Relaxed structures: KNbO3/AgNbO3 on KTa0.5Nb0.5O3(001)

Each layer is strained to the substrate's lattice, and an alloy is one ordered cell. In a superlattice, the layers' middles were held while the interfaces relaxed.

A superlattice of the two layers (Ag11K13Nb24O72), relaxed in r2SCAN:
120
Lattice="5.647 0 0 0 5.647 0 0 0 47.3612" pbc="T T T"
Nb 0.017 0.168 -0.003
Nb 2.806 2.992 -0.003
O 4.199 1.387 0.089
O 4.271 4.21 0.088
Ag 5.625 2.75 1.917
Ag 2.846 5.573 1.917
O 0.249 0.055 1.96
O 2.574 2.879 1.96
O 3.992 1.151 3.671
O 4.478 3.974 3.671
Nb 2.795 2.569 3.898
Nb 0.029 5.393 3.898
O 1.22 1.576 4.121
O 1.603 4.4 4.121
O 3.191 2.809 5.831
O 5.28 5.632 5.831
Ag 5.634 2.766 5.872
Ag 2.837 5.589 5.872
O 1.411 1.412 7.507
O 1.412 4.236 7.507
Nb 0 0 7.774
Nb 2.824 2.824 7.774
O 4.235 1.411 8.041
O 4.236 4.235 8.041
O 0.389 0 9.717
O 2.434 2.823 9.717
Ag 5.626 2.823 9.717
Ag 2.845 5.646 9.717
O 4.235 1.411 11.394
O 4.236 4.235 11.394
Nb 0 0 11.661
Nb 2.824 2.824 11.661
O 1.411 1.412 11.927
O 1.412 4.236 11.927
Ag 2.802 0.001 13.604
O 5.258 0 13.604
Ag 0.021 2.824 13.604
O 3.213 2.824 13.604
O 1.244 1.58 15.279
O 1.569 4.406 15.316
Nb 2.795 2.609 15.533
Nb 0.01 5.44 15.543
O 4.03 1.221 15.77
O 4.428 4.05 15.805
O 0.28 0.128 17.477
O 2.515 2.849 17.474
Ag 5.635 2.804 17.515
Ag 2.814 5.621 17.494
O 4.049 1.283 19.29
O 4.364 4.127 19.283
Nb 5.625 0.241 19.436
Nb 2.818 3.054 19.416
O 1.556 4.439 19.51
O 1.205 1.642 19.652
K 2.837 0.109 21.429
O 2.944 2.887 21.399
Ag 0.062 2.979 21.429
O 5.53 5.596 21.397
O 1.357 1.463 23.315
Nb 0.106 0.046 23.384
O 4.194 1.433 23.423
Nb 2.954 2.873 23.38
O 1.385 4.272 23.354
O 4.198 4.278 23.458
O 0.037 0.034 25.376
K 2.821 0.029 25.389
O 2.797 2.836 25.383
K 0.006 2.852 25.376
Nb 5.534 0.018 27.38
O 1.449 1.427 27.393
O 4.275 1.43 27.37
Nb 2.706 2.84 27.375
O 1.449 4.254 27.386
O 4.274 4.253 27.362
O 0.008 0.007 29.373
K 2.799 0.008 29.386
O 2.842 2.834 29.377
K 5.622 2.832 29.384
Nb 0 0 31.371
O 1.412 1.412 31.371
O 4.235 1.412 31.371
Nb 2.824 2.824 31.371
O 1.412 4.235 31.371
O 4.235 4.235 31.371
O 0 0 33.37
K 2.824 0 33.37
K 0 2.824 33.37
O 2.823 2.824 33.37
Nb 0 0 35.369
O 1.412 1.412 35.369
O 4.235 1.412 35.369
Nb 2.824 2.824 35.369
O 1.412 4.235 35.369
O 4.235 4.235 35.369
O 0 0 37.368
K 2.823 0 37.368
K 0 2.823 37.368
O 2.824 2.823 37.368
Nb 0.001 0.121 39.367
O 1.414 1.383 39.362
O 4.233 1.383 39.37
Nb 2.823 2.945 39.367
O 1.409 4.207 39.362
O 4.237 4.207 39.37
O 0.013 0.019 41.365
K 2.822 0.021 41.364
K 0.001 2.844 41.364
O 2.811 2.843 41.365
O 4.24 1.48 43.342
O 4.231 4.303 43.342
O 1.411 1.48 43.385
Nb 2.827 2.744 43.364
O 1.413 4.303 43.385
Nb 5.643 5.568 43.364
K 2.829 0.046 45.356
O 5.586 0.041 45.361
O 2.885 2.864 45.361
K 5.641 2.87 45.356
O 1.389 1.461 47.244
O 1.434 4.284 47.244
